Relaxed structures: Pnma BaCu2S2(100) on Pnma CaTiO3(100)

2 cells of BaCu2S2(100) on 2 of CaTiO3(100), with [010] along [010]; the film is strained by +3.9% and −4.8% in the plane and +0.8% along its normal. The learned potential PET-MAD placed the film on the substrate, for up to three pairs of terminations. DFT then relaxed up to 6 Å on each side of the interface, with the rest of the substrate held and the rest of the film rigid, and the same atoms of each slab alone.

The interface (20 Ba, 28 Ca, 40 Cu, 84 O, 40 S and 28 Ti atoms), relaxed in r2SCAN+rVV10:
240
Lattice="0 7.62 0 -10.725 0 0 0 0 56" pbc="T T F"
O -7.066 0.098 7.186
O -1.703 0.098 7.186
O -7.066 3.716 7.182
O -1.704 3.716 7.182
O -10.36 1.906 7.838
O -4.997 1.906 7.838
Ca -8.032 5.717 7.941
Ca -2.67 5.717 7.941
Ti -5.592 0.077 8.134
Ti -0.229 0.077 8.134
Ti -5.592 3.736 8.133
Ti -0.23 3.736 8.133
O -5.432 5.716 8.063
O -0.069 5.716 8.063
Ca -8.136 1.908 8.258
Ca -2.773 1.908 8.258
O -9.077 4.031 9.204
O -3.715 4.031 9.204
O -9.077 7.401 9.204
O -3.715 7.401 9.204
O -6.397 0.264 9.756
O -1.035 0.264 9.756
O -6.396 3.547 9.757
O -1.033 3.547 9.757
Ca -10.694 5.715 10.59
Ca -5.332 5.715 10.59
O -8.434 1.906 10.732
O -3.071 1.906 10.732
Ti -8.12 3.816 10.794
Ti -2.758 3.816 10.794
Ti -8.121 7.617 10.793
Ti -2.758 7.617 10.793
O -7.649 5.715 10.89
O -2.286 5.715 10.89
Ca -5.449 1.905 11.117
Ca -0.086 1.905 11.117
O -9.606 4.124 11.96
O -4.244 4.124 11.96
O -9.606 7.306 11.96
O -4.244 7.306 11.96
O -6.922 0.304 12.405
O -1.559 0.304 12.405
O -6.922 3.506 12.405
O -1.559 3.506 12.405
Ca -8.088 5.715 13.322
Ca -2.725 5.715 13.322
O -10.317 1.905 13.448
O -4.954 1.905 13.448
Ti -5.363 0 13.547
Ti 0 0 13.547
Ti -5.363 3.81 13.547
Ti 0 3.81 13.547
O -5.771 5.715 13.646
O -0.408 5.715 13.646
Ca -8 1.905 13.772
Ca -2.637 1.905 13.772
O -9.166 4.114 14.69
O -3.803 4.114 14.69
O -9.166 7.316 14.69
O -3.803 7.316 14.69
O -6.485 0.304 15.127
O -1.122 0.304 15.127
O -6.485 3.506 15.127
O -1.122 3.506 15.127
Ca -10.681 5.715 16.044
Ca -5.319 5.715 16.044
O -8.452 1.905 16.17
O -3.089 1.905 16.17
Ti -8.044 0 16.269
Ti -2.681 0 16.269
Ti -8.044 3.81 16.269
Ti -2.681 3.81 16.269
O -7.636 5.715 16.368
O -2.273 5.715 16.368
Ca -5.406 1.905 16.494
Ca -0.044 1.905 16.494
O -9.603 4.114 17.412
O -4.24 4.114 17.412
O -9.603 7.316 17.412
O -4.24 7.316 17.412
O -6.922 0.304 17.849
O -1.559 0.304 17.849
O -6.922 3.506 17.849
O -1.559 3.506 17.849
Ca -8.088 5.715 18.767
Ca -2.725 5.715 18.767
O -10.317 1.905 18.892
O -4.954 1.905 18.892
Ti -5.363 0 18.991
Ti 0 0 18.991
Ti -5.363 3.81 18.991
Ti 0 3.81 18.991
O -5.771 5.715 19.09
O -0.408 5.715 19.09
Ca -8 1.905 19.216
Ca -2.637 1.905 19.216
O -9.184 4.098 20.132
O -3.818 4.095 20.11
O -9.184 7.332 20.132
O -3.818 7.334 20.11
O -6.473 0.277 20.623
O -1.152 0.324 20.568
O -6.473 3.533 20.623
O -1.152 3.486 20.567
Ca -10.666 5.715 21.392
Ca -5.327 5.715 21.477
O -8.382 1.904 21.634
O -3.099 1.905 21.677
Ti -2.68 3.813 21.679
O -2.344 5.715 21.708
Ti -2.68 7.616 21.679
Ca -10.672 1.905 21.796
Ti -7.959 3.816 21.791
Ti -7.96 7.616 21.791
O -7.67 5.714 21.865
Ca -5.426 1.905 21.996
O -9.728 4.046 22.72
O -9.728 7.383 22.72
O -4.333 4.056 22.813
O -4.333 7.373 22.813
O -1.718 0.148 23.309
O -1.718 3.661 23.309
O -7.043 0.254 23.425
O -7.042 3.554 23.425
Ca -2.733 5.714 24.101
Ti -10.671 3.885 24.235
Ti -10.671 7.544 24.235
Ca -2.676 1.905 24.336
O -0.045 1.905 24.302
O -5.107 1.904 24.398
Ti -5.213 3.847 24.484
O -5.576 5.714 24.523
O -0.504 5.715 24.52
Ti -5.213 7.581 24.484
Ca -7.892 5.715 24.676
Ca -8.015 1.904 24.84
O -9.356 3.928 25.452
O -3.67 3.908 25.478
O -9.357 7.503 25.452
O -3.67 7.52 25.478
S -6.661 0.028 26.735
S -6.66 3.778 26.735
Ba -4.357 1.902 27.382
Ba -4.299 5.712 27.381
Ba -9.626 3.81 27.953
Ba -9.626 7.611 27.953
S -1.326 1.9 28.235
S -1.221 5.71 28.62
Cu -2.188 0.044 29.137
Cu -6.588 3.813 29.127
Cu -2.187 3.757 29.138
Cu -6.588 7.61 29.127
S -7.872 1.901 29.828
S -7.877 5.711 29.824
S -4.341 0.005 30.016
S -4.341 3.797 30.016
Cu -10.244 5.71 30.512
Cu -10.047 1.9 30.705
Cu -5.581 1.901 30.683
Cu -5.567 5.711 30.672
S -0.206 0.011 31.481
S -0.206 3.79 31.48
Ba -2.582 5.709 32.037
Ba -2.588 1.9 32.075
Ba -7.913 3.82 32.381
Ba -7.913 7.603 32.381
S -5.569 1.898 33.069
S -5.569 5.708 33.069
Cu -0.099 3.798 33.805
Cu -0.099 7.608 33.805
Cu -4.751 3.792 34.05
Cu -4.751 7.602 34.05
S -9.521 1.901 34.427
S -9.521 5.711 34.427
S -2.42 3.808 34.7
S -2.42 7.619 34.7
Cu -7.191 1.913 35.077
Cu -7.191 5.723 35.077
Cu -1.109 1.917 35.32
Cu -1.109 5.727 35.32
S -6.367 3.808 36.055
S -6.367 7.618 36.055
Ba -4.025 1.905 36.78
Ba -4.025 5.715 36.78
Ba -9.389 0.003 36.977
Ba -9.389 3.813 36.977
S -1.006 1.908 37.704
S -1.006 5.718 37.704
Cu -6.472 0.01 38.436
Cu -6.472 3.82 38.436
Cu -1.828 0.014 38.68
Cu -1.828 3.824 38.68
S -7.783 1.904 39.059
S -7.783 5.714 39.059
S -4.156 3.804 39.331
S -4.156 7.614 39.331
Cu -10.113 1.885 39.71
Cu -10.113 5.696 39.71
Cu -5.461 1.889 39.953
Cu -5.461 5.699 39.953
S -0.208 3.803 40.691
S -0.208 7.613 40.691
Ba -2.549 1.898 41.416
Ba -2.549 5.708 41.416
Ba -7.911 3.801 41.607
Ba -7.911 7.611 41.607
S -5.569 1.898 42.335
S -5.569 5.708 42.335
Cu -0.099 3.798 43.071
Cu -0.099 7.608 43.071
Cu -4.751 3.792 43.316
Cu -4.751 7.602 43.316
S -9.521 1.901 43.692
S -9.521 5.711 43.692
S -2.42 3.808 43.966
S -2.42 7.619 43.966
Cu -7.187 1.897 44.306
Cu -7.187 5.707 44.306
Cu -1.133 1.9 44.534
Cu -1.133 5.71 44.534
S -6.394 3.803 45.265
S -6.394 7.613 45.265
Ba -4.087 1.9 46.014
Ba -4.087 5.71 46.014
Ba -9.368 3.805 46.151
Ba -9.368 7.615 46.151
S -1.054 1.9 47.245
S -1.054 5.71 47.245
Cu -6.608 3.804 47.654
Cu -6.608 7.614 47.654
Cu -2.131 3.804 47.912
Cu -2.131 7.613 47.912
S -7.812 1.898 48.359
S -7.812 5.708 48.359
Cu -9.987 1.899 48.51
Cu -9.987 5.709 48.51
S -4.292 3.805 48.605
S -4.292 7.615 48.605
Cu -5.472 1.899 48.841
Cu -5.472 5.709 48.841

The strained slab of Pnma BaCu2S2(100) alone (20 Ba, 40 Cu and 40 S atoms), relaxed in r2SCAN+rVV10:
100
Lattice="0 7.62 0 -10.725 0 0 0 0 35.84" pbc="T T F"
S -6.462 3.804 6.934
S -6.462 7.614 6.934
Ba -4.298 1.9 7.568
Ba -4.298 5.71 7.568
Ba -9.315 3.805 7.901
Ba -9.315 7.615 7.9
S -1.048 1.9 8.379
S -1.048 5.71 8.379
Cu -6.457 3.806 9.24
Cu -6.458 7.614 9.24
Cu -1.93 3.805 9.294
Cu -1.929 7.615 9.294
S -7.875 1.9 9.925
S -7.875 5.71 9.925
S -4.207 3.805 10.113
S -4.206 7.615 10.113
Cu -10.372 1.9 10.426
Cu -10.372 5.71 10.426
Cu -5.569 1.9 10.764
Cu -5.568 5.711 10.764
S -0.278 3.805 11.501
S -0.278 7.615 11.501
Ba -2.626 1.899 12.2
Ba -2.626 5.709 12.199
Ba -8.009 3.806 12.418
Ba -8.009 7.615 12.418
S -5.64 1.897 13.127
S -5.64 5.707 13.127
Cu -0.171 3.797 13.863
Cu -0.171 7.607 13.863
Cu -4.823 3.791 14.108
Cu -4.823 7.601 14.108
S -9.592 1.9 14.484
S -9.592 5.71 14.484
S -2.492 3.807 14.758
S -2.492 7.617 14.758
Cu -7.263 1.912 15.135
Cu -7.263 5.722 15.135
Cu -1.18 1.916 15.378
Cu -1.18 5.726 15.378
S -6.439 3.807 16.112
S -6.439 7.617 16.112
Ba -4.097 1.904 16.838
Ba -4.097 5.714 16.838
Ba -9.461 0.002 17.035
Ba -9.461 3.812 17.035
S -1.077 1.907 17.762
S -1.077 5.717 17.762
Cu -6.543 0.009 18.494
Cu -6.543 3.819 18.494
Cu -1.9 0.013 18.738
Cu -1.9 3.823 18.738
S -7.855 1.903 19.117
S -7.855 5.713 19.117
S -4.228 3.803 19.389
S -4.228 7.613 19.389
Cu -10.185 1.884 19.768
Cu -10.185 5.694 19.768
Cu -5.533 1.888 20.011
Cu -5.533 5.697 20.011
S -0.28 3.802 20.748
S -0.28 7.612 20.748
Ba -2.621 1.897 21.474
Ba -2.621 5.707 21.474
Ba -7.982 3.8 21.665
Ba -7.982 7.61 21.665
S -5.64 1.897 22.393
S -5.64 5.707 22.393
Cu -0.171 3.797 23.129
Cu -0.171 7.607 23.129
Cu -4.823 3.791 23.374
Cu -4.823 7.601 23.374
S -9.592 1.9 23.75
S -9.592 5.71 23.75
S -2.492 3.807 24.024
S -2.492 7.617 24.024
Cu -7.258 1.896 24.364
Cu -7.258 5.706 24.364
Cu -1.205 1.899 24.592
Cu -1.205 5.709 24.592
S -6.466 3.802 25.323
S -6.466 7.612 25.323
Ba -4.158 1.899 26.072
Ba -4.158 5.709 26.072
Ba -9.439 3.804 26.209
Ba -9.439 7.614 26.209
S -1.126 1.899 27.303
S -1.126 5.709 27.303
Cu -6.679 3.803 27.712
Cu -6.679 7.613 27.712
Cu -2.202 3.802 27.97
Cu -2.202 7.612 27.97
S -7.884 1.897 28.417
S -7.884 5.707 28.417
Cu -10.059 1.897 28.568
Cu -10.059 5.707 28.568
S -4.364 3.803 28.663
S -4.364 7.613 28.663
Cu -5.543 1.898 28.899
Cu -5.543 5.708 28.899

The interface (20 Ba, 28 Ca, 40 Cu, 84 O, 40 S and 28 Ti atoms), relaxed in r2SCAN+rVV10:
240
Lattice="0 7.62 0 -10.725 0 0 0 0 56" pbc="T T F"
O -7.066 0.098 7.227
O -1.703 0.098 7.227
O -7.066 3.716 7.223
O -1.704 3.716 7.223
O -10.36 1.906 7.879
O -4.997 1.906 7.879
Ca -8.032 5.717 7.983
Ca -2.67 5.717 7.983
O -5.432 5.716 8.104
O -0.069 5.716 8.104
Ti -5.592 0.077 8.176
Ti -0.229 0.077 8.176
Ti -5.592 3.736 8.174
Ti -0.23 3.736 8.174
Ca -8.136 1.908 8.299
Ca -2.773 1.908 8.299
O -9.077 4.031 9.245
O -3.715 4.031 9.245
O -9.077 7.401 9.245
O -3.715 7.401 9.245
O -6.397 0.264 9.798
O -1.035 0.264 9.798
O -6.396 3.547 9.798
O -1.033 3.547 9.798
Ca -10.694 5.715 10.631
Ca -5.332 5.715 10.631
O -8.434 1.906 10.774
O -3.071 1.906 10.774
Ti -8.12 3.816 10.835
Ti -2.758 3.816 10.835
Ti -8.121 7.617 10.835
Ti -2.758 7.617 10.835
O -7.649 5.715 10.932
O -2.286 5.715 10.932
Ca -5.449 1.905 11.159
Ca -0.086 1.905 11.159
O -9.606 4.124 12.002
O -4.244 4.124 12.002
O -9.606 7.306 12.002
O -4.244 7.306 12.002
O -6.922 0.304 12.446
O -1.559 0.304 12.446
O -6.922 3.506 12.446
O -1.559 3.506 12.446
Ca -8.088 5.715 13.364
Ca -2.725 5.715 13.364
O -10.317 1.905 13.49
O -4.954 1.905 13.49
Ti -5.363 0 13.589
Ti 0 0 13.589
Ti -5.363 3.81 13.589
Ti 0 3.81 13.589
O -5.771 5.715 13.688
O -0.408 5.715 13.688
Ca -8 1.905 13.814
Ca -2.637 1.905 13.814
O -9.166 4.114 14.731
O -3.803 4.114 14.731
O -9.166 7.316 14.731
O -3.803 7.316 14.731
O -6.485 0.304 15.168
O -1.122 0.304 15.168
O -6.485 3.506 15.168
O -1.122 3.506 15.168
Ca -10.681 5.715 16.086
Ca -5.319 5.715 16.086
O -8.452 1.905 16.212
O -3.089 1.905 16.212
Ti -8.044 0 16.311
Ti -2.681 0 16.311
Ti -8.044 3.81 16.311
Ti -2.681 3.81 16.311
O -7.636 5.715 16.41
O -2.273 5.715 16.41
Ca -5.406 1.905 16.536
Ca -0.044 1.905 16.536
O -9.603 4.114 17.453
O -4.24 4.114 17.453
O -9.603 7.316 17.453
O -4.24 7.316 17.453
O -6.922 0.304 17.89
O -1.559 0.304 17.89
O -6.922 3.506 17.89
O -1.559 3.506 17.89
Ca -8.088 5.715 18.808
Ca -2.725 5.715 18.808
O -10.317 1.905 18.934
O -4.954 1.905 18.934
Ti -5.363 0 19.033
Ti 0 0 19.033
Ti -5.363 3.81 19.033
Ti 0 3.81 19.033
O -5.771 5.715 19.132
O -0.408 5.715 19.132
Ca -8 1.905 19.258
Ca -2.637 1.905 19.258
O -9.169 4.098 20.137
O -9.168 7.332 20.137
O -3.838 4.12 20.185
O -3.838 7.31 20.185
O -6.503 0.302 20.606
O -1.139 0.286 20.65
O -6.503 3.508 20.606
O -1.139 3.523 20.65
Ca -5.278 5.715 21.436
Ca -10.718 5.715 21.51
O -3.117 1.905 21.623
O -8.403 1.905 21.677
Ti -2.62 0.031 21.822
Ti -8.033 3.813 21.752
Ti -2.621 3.778 21.822
O -7.676 5.715 21.826
Ti -8.033 7.615 21.752
Ca -5.415 1.905 21.861
O -2.375 5.715 21.943
Ca -0.016 1.905 21.988
O -9.723 4.015 22.731
O -9.723 7.415 22.731
O -4.385 4.019 22.868
O -4.385 7.411 22.867
O -6.979 0.2 23.366
O -1.708 0.295 23.419
O -1.708 3.515 23.419
O -6.979 3.61 23.366
Ca -7.976 5.715 24.258
O -10.537 1.905 24.447
Ti -5.263 3.845 24.423
Ti -10.526 3.869 24.442
Ca -2.586 5.715 24.424
O -0.321 5.715 24.436
Ti -10.526 7.561 24.442
Ti -5.263 7.585 24.423
Ca -8.043 1.905 24.63
O -5.525 1.905 24.839
O -5.756 5.715 24.866
Ca -2.443 1.905 25.01
O -8.99 3.963 25.237
O -8.99 7.467 25.237
O -3.756 3.885 25.454
O -3.756 7.545 25.453
Cu -10.367 1.904 26.788
Cu -10.335 5.715 26.804
Cu -5.848 1.904 26.863
Cu -5.957 5.715 26.901
S -0.931 0.016 26.962
S -0.93 3.793 26.962
Cu -4.019 3.824 27.367
Cu -4.019 7.606 27.367
S -8.081 1.904 27.511
S -8.123 5.714 27.638
Cu -9.452 0.014 28.107
Cu -9.453 3.795 28.108
S -4.292 1.905 28.556
S -4.33 5.715 28.576
Ba -6.669 0.008 29.545
Ba -6.669 3.8 29.544
Ba -1.311 5.714 29.532
Ba -1.303 1.904 29.561
S -9.726 0.004 30.428
S -9.726 3.806 30.428
Cu -4.223 1.905 31.131
Cu -4.232 5.715 31.108
Cu -8.927 1.904 31.394
Cu -8.926 5.715 31.382
S -2.935 0.004 31.729
S -2.935 3.814 31.729
S -6.562 1.904 32.002
S -6.562 5.714 32.002
Cu -0.605 3.795 32.38
Cu -0.605 7.605 32.38
Cu -5.257 3.798 32.624
Cu -5.257 7.608 32.624
S -10.51 1.902 33.361
S -10.51 5.712 33.361
Ba -8.169 3.807 34.086
Ba -8.169 7.617 34.086
Ba -2.808 1.901 34.278
Ba -2.808 5.711 34.278
S -5.15 3.807 35.005
S -5.15 7.617 35.005
Cu -10.62 1.897 35.741
Cu -10.62 5.707 35.741
Cu -5.968 1.892 35.986
Cu -5.968 5.702 35.986
S -1.198 0 36.363
S -1.198 3.81 36.363
S -8.299 1.908 36.636
S -8.299 5.718 36.636
Cu -3.527 0.012 37.013
Cu -3.527 3.822 37.013
Cu -9.61 0.016 37.256
Cu -9.61 3.826 37.256
S -4.351 1.907 37.991
S -4.351 5.717 37.991
Ba -6.693 0.005 38.716
Ba -6.693 3.815 38.716
Ba -1.329 1.912 38.913
Ba -1.329 5.722 38.913
S -9.713 0.007 39.64
S -9.713 3.817 39.64
Cu -4.247 1.919 40.372
Cu -4.247 5.729 40.372
Cu -8.89 1.923 40.616
Cu -8.89 5.733 40.616
S -2.935 0.004 40.995
S -2.935 3.814 40.995
S -6.562 1.904 41.267
S -6.562 5.714 41.267
Cu -0.605 3.795 41.646
Cu -0.605 7.605 41.646
Cu -5.257 3.798 41.889
Cu -5.257 7.608 41.889
S -10.51 1.902 42.626
S -10.51 5.712 42.626
Ba -8.169 3.807 43.352
Ba -8.169 7.617 43.352
Ba -2.82 1.904 43.553
Ba -2.82 5.714 43.553
S -5.145 3.805 44.249
S -5.145 7.615 44.249
Cu -10.661 1.908 44.966
Cu -10.661 5.718 44.966
Cu -5.819 1.901 45.317
Cu -5.819 5.711 45.317
S -1.244 3.809 45.642
S -1.244 7.619 45.642
S -8.301 1.903 45.819
S -8.301 5.713 45.819
Cu -3.534 3.805 46.425
Cu -3.534 7.615 46.425
Cu -9.67 0.005 46.515
Cu -9.67 3.815 46.515
S -4.427 1.9 47.36
S -4.427 5.71 47.36
Ba -6.86 3.804 47.862
Ba -6.86 7.614 47.862
Ba -1.148 1.904 48.18
Ba -1.148 5.714 48.18
S -9.718 3.807 48.821
S -9.718 7.617 48.821

The strained slab of Pnma BaCu2S2(100) alone (20 Ba, 40 Cu and 40 S atoms), relaxed in r2SCAN+rVV10:
100
Lattice="0 7.62 0 -10.725 0 0 0 0 35.84" pbc="T T F"
Cu -10.637 1.906 6.915
Cu -10.638 5.716 6.915
S -1.082 0.001 7.153
Cu -6.135 1.902 7.241
S -1.082 3.811 7.153
Cu -6.133 5.716 7.245
S -8.308 1.905 7.463
S -8.307 5.716 7.463
Cu -3.27 0 7.837
Cu -3.27 3.811 7.838
Cu -9.536 0 8.122
Cu -9.535 3.812 8.121
S -4.317 1.905 8.487
S -4.315 5.715 8.493
Ba -6.738 0 9.593
Ba -6.737 3.808 9.592
Ba -1.298 1.904 9.713
Ba -1.296 5.715 9.714
S -9.708 0 10.517
S -9.708 3.81 10.516
Cu -4.258 1.904 11.262
Cu -4.259 5.714 11.254
Cu -8.925 1.905 11.473
Cu -8.924 5.714 11.473
S -2.958 0.004 11.813
S -2.958 3.814 11.813
S -6.585 1.904 12.085
S -6.585 5.714 12.085
Cu -0.628 3.795 12.464
Cu -0.628 7.605 12.464
Cu -5.28 3.798 12.707
Cu -5.28 7.608 12.707
S -10.533 1.902 13.444
S -10.533 5.712 13.444
Ba -8.192 3.807 14.17
Ba -8.192 7.617 14.17
Ba -2.83 1.901 14.361
Ba -2.83 5.711 14.361
S -5.172 3.807 15.089
S -5.172 7.617 15.089
Cu -10.642 1.897 15.825
Cu -10.642 5.707 15.825
Cu -5.99 1.892 16.07
Cu -5.99 5.702 16.07
S -1.22 0 16.446
S -1.22 3.81 16.446
S -8.321 1.908 16.72
S -8.321 5.718 16.72
Cu -3.55 0.012 17.097
Cu -3.55 3.822 17.097
Cu -9.632 0.016 17.34
Cu -9.632 3.826 17.34
S -4.373 1.907 18.075
S -4.373 5.717 18.075
Ba -6.716 0.005 18.8
Ba -6.716 3.815 18.8
Ba -1.352 1.912 18.997
Ba -1.352 5.722 18.997
S -9.735 0.007 19.724
S -9.735 3.817 19.724
Cu -4.269 1.919 20.456
Cu -4.269 5.729 20.456
Cu -8.913 1.923 20.7
Cu -8.913 5.733 20.7
S -2.958 0.004 21.079
S -2.958 3.814 21.079
S -6.585 1.904 21.351
S -6.585 5.714 21.351
Cu -0.628 3.795 21.73
Cu -0.628 7.605 21.73
Cu -5.28 3.798 21.973
Cu -5.28 7.608 21.973
S -10.533 1.902 22.71
S -10.533 5.712 22.71
Ba -8.192 3.807 23.436
Ba -8.192 7.617 23.436
Ba -2.842 1.904 23.637
Ba -2.842 5.714 23.637
S -5.167 3.805 24.333
S -5.167 7.615 24.333
Cu -10.684 1.908 25.049
Cu -10.684 5.718 25.049
Cu -5.842 1.901 25.401
Cu -5.842 5.711 25.401
S -1.266 3.809 25.726
S -1.266 7.619 25.726
S -8.323 1.903 25.903
S -8.323 5.713 25.903
Cu -3.556 3.805 26.509
Cu -3.556 7.615 26.509
Cu -9.692 0.005 26.599
Cu -9.692 3.815 26.599
S -4.449 1.9 27.444
S -4.449 5.71 27.444
Ba -6.882 3.804 27.945
Ba -6.882 7.614 27.945
Ba -1.171 1.904 28.264
Ba -1.171 5.714 28.264
S -9.741 3.807 28.904
S -9.741 7.617 28.904

The interface (20 Ba, 28 Ca, 40 Cu, 84 O, 40 S and 28 Ti atoms), relaxed in r2SCAN+rVV10:
240
Lattice="0 7.62 0 -10.725 0 0 0 0 56" pbc="T T F"
O -7.066 0.098 7.034
O -1.703 0.098 7.034
O -7.066 3.716 7.03
O -1.704 3.716 7.03
O -10.36 1.906 7.686
O -4.997 1.906 7.686
Ca -8.032 5.717 7.79
Ca -2.67 5.717 7.79
O -5.432 5.716 7.911
O -0.069 5.716 7.911
Ti -5.592 0.077 7.983
Ti -0.229 0.077 7.983
Ti -5.592 3.736 7.981
Ti -0.23 3.736 7.981
Ca -8.136 1.908 8.107
Ca -2.773 1.908 8.107
O -9.077 4.031 9.053
O -3.715 4.031 9.053
O -9.077 7.401 9.052
O -3.715 7.401 9.052
O -6.397 0.264 9.605
O -1.035 0.264 9.605
O -6.396 3.547 9.605
O -1.033 3.547 9.605
Ca -10.694 5.715 10.438
Ca -5.332 5.715 10.438
O -8.434 1.906 10.581
O -3.071 1.906 10.581
Ti -8.12 3.816 10.642
Ti -2.758 3.816 10.642
Ti -8.121 7.617 10.642
Ti -2.758 7.617 10.642
O -7.649 5.715 10.739
O -2.286 5.715 10.739
Ca -5.449 1.905 10.966
Ca -0.086 1.905 10.966
O -9.606 4.124 11.809
O -4.244 4.124 11.809
O -9.606 7.306 11.809
O -4.244 7.306 11.809
O -6.922 0.304 12.253
O -1.559 0.304 12.253
O -6.922 3.506 12.253
O -1.559 3.506 12.253
Ca -8.088 5.715 13.171
Ca -2.725 5.715 13.171
O -10.317 1.905 13.297
O -4.954 1.905 13.297
Ti -5.363 0 13.396
Ti 0 0 13.396
Ti -5.363 3.81 13.396
Ti 0 3.81 13.396
O -5.771 5.715 13.495
O -0.408 5.715 13.495
Ca -8 1.905 13.621
Ca -2.637 1.905 13.621
O -9.166 4.114 14.538
O -3.803 4.114 14.538
O -9.166 7.316 14.538
O -3.803 7.316 14.538
O -6.485 0.304 14.975
O -1.122 0.304 14.975
O -6.485 3.506 14.975
O -1.122 3.506 14.975
Ca -10.681 5.715 15.893
Ca -5.319 5.715 15.893
O -8.452 1.905 16.019
O -3.089 1.905 16.019
Ti -8.044 0 16.118
Ti -2.681 0 16.118
Ti -8.044 3.81 16.118
Ti -2.681 3.81 16.118
O -7.636 5.715 16.217
O -2.273 5.715 16.217
Ca -5.406 1.905 16.343
Ca -0.044 1.905 16.343
O -9.603 4.114 17.26
O -4.24 4.114 17.26
O -9.603 7.316 17.26
O -4.24 7.316 17.26
O -6.922 0.304 17.697
O -1.559 0.304 17.697
O -6.922 3.506 17.697
O -1.559 3.506 17.697
Ca -8.088 5.715 18.615
Ca -2.725 5.715 18.615
O -10.317 1.905 18.741
O -4.954 1.905 18.741
Ti -5.363 0 18.84
Ti 0 0 18.84
Ti -5.363 3.81 18.84
Ti 0 3.81 18.84
O -5.771 5.715 18.939
O -0.408 5.715 18.939
Ca -8 1.905 19.065
Ca -2.637 1.905 19.065
O -9.186 4.088 19.947
O -9.186 7.341 19.947
O -3.828 4.109 19.994
O -3.828 7.321 19.994
O -6.515 0.359 20.395
O -6.515 3.451 20.395
O -1.12 0.268 20.472
O -1.12 3.542 20.472
Ca -10.703 5.715 21.298
Ca -5.266 5.715 21.28
O -3.023 1.906 21.49
Ti -8.005 3.817 21.5
O -7.692 5.715 21.492
Ti -8.005 7.613 21.5
O -8.473 1.905 21.555
Ti -2.616 0.001 21.666
Ca -5.328 1.905 21.726
Ti -2.616 3.806 21.666
Ca -0.089 1.905 21.834
O -2.325 5.715 21.765
O -4.359 4.015 22.617
O -4.359 7.415 22.616
O -9.682 4.089 22.665
O -9.682 7.341 22.665
O -7.025 0.119 23.083
O -7.025 3.691 23.083
O -1.622 0.264 23.267
O -1.622 3.547 23.267
Ca -8.018 5.715 23.884
Ca -7.998 1.905 24.02
Ti -5.235 3.881 24.23
Ti -5.235 7.549 24.23
O -10.454 1.905 24.299
O -5.523 1.905 24.326
Ti -10.535 3.853 24.305
Ti -10.535 7.577 24.305
Ca -2.543 5.715 24.431
O -5.838 5.715 24.512
O -0.203 5.715 24.493
Ca -2.646 1.905 24.771
O -3.814 3.905 25.216
O -3.814 7.524 25.215
O -8.944 3.895 25.273
O -8.944 7.536 25.273
S -1.134 0.031 26.756
S -1.134 3.78 26.755
Ba -9.407 1.906 27.09
Ba -9.425 5.716 27.115
Cu -2.066 5.715 27.47
Cu -2.013 1.906 27.625
Cu -5.919 5.718 28.439
Cu -5.927 1.907 28.453
S -7.182 0.003 28.626
S -7.182 3.812 28.626
S -3.708 1.907 29.022
S -3.69 5.717 28.981
Cu -4.782 3.823 29.657
Cu -4.782 7.612 29.656
Cu -9.175 0.005 29.765
Cu -9.174 3.811 29.765
S -10.165 1.908 30.325
S -10.157 5.718 30.339
Ba -1.856 3.817 30.859
Ba -1.855 7.618 30.859
Ba -7.075 1.908 31.376
Ba -7.075 5.718 31.371
S -4.793 3.807 32.031
S -4.792 7.615 32.031
Cu -10.056 1.903 32.7
Cu -10.056 5.713 32.7
Cu -3.982 1.897 32.945
Cu -3.982 5.707 32.945
S -8.752 0.006 33.321
S -8.752 3.816 33.321
S -1.652 1.913 33.595
S -1.652 5.723 33.595
Cu -6.423 0.018 33.972
Cu -6.423 3.828 33.972
Cu -0.34 0.022 34.215
Cu -0.34 3.832 34.215
S -5.599 1.913 34.949
S -5.599 5.723 34.949
Ba -3.257 0.01 35.675
Ba -3.257 3.82 35.675
Ba -8.621 1.918 35.871
Ba -8.621 5.728 35.871
S -0.237 0.012 36.599
S -0.237 3.822 36.599
Cu -5.703 1.925 37.331
Cu -5.703 5.734 37.331
Cu -1.06 1.928 37.575
Cu -1.06 5.739 37.575
S -7.015 0.009 37.954
S -7.015 3.819 37.954
S -3.388 1.909 38.226
S -3.388 5.719 38.226
Cu -9.345 3.8 38.605
Cu -9.345 7.61 38.605
Cu -4.693 3.803 38.848
Cu -4.693 7.613 38.848
S -10.165 1.907 39.585
S -10.165 5.717 39.585
Ba -1.78 0.003 40.311
Ba -1.78 3.813 40.311
Ba -7.142 1.906 40.502
Ba -7.142 5.716 40.502
S -4.8 0.003 41.229
S -4.8 3.812 41.229
Cu -10.056 1.903 41.965
Cu -10.056 5.713 41.965
Cu -3.982 1.897 42.211
Cu -3.982 5.707 42.211
S -8.752 0.006 42.587
S -8.752 3.816 42.587
S -1.652 1.913 42.861
S -1.652 5.723 42.861
Cu -6.423 0.018 43.237
Cu -6.423 3.828 43.237
Cu -0.34 0.022 43.481
Cu -0.34 3.832 43.481
S -5.575 1.919 44.145
S -5.575 5.729 44.145
Ba -3.3 0.009 44.777
Ba -3.3 3.819 44.777
Ba -8.531 1.916 45.365
Ba -8.531 5.726 45.365
S -0.224 0.008 45.791
S -0.224 3.818 45.791
Cu -1.158 1.913 46.433
Cu -1.158 5.723 46.433
Cu -5.624 1.919 46.475
Cu -5.624 5.729 46.475
S -6.58 0.014 47.23
S -6.58 3.824 47.23
S -3.097 1.915 47.622
S -3.097 5.725 47.622
Cu -4.368 0.012 47.708
Cu -4.368 3.822 47.708
Cu -8.393 0.003 48.498
Cu -8.393 3.813 48.498
Ba -0.923 0.004 49.008
S -9.42 1.909 48.953
Ba -0.923 3.814 49.008
S -9.42 5.719 48.953
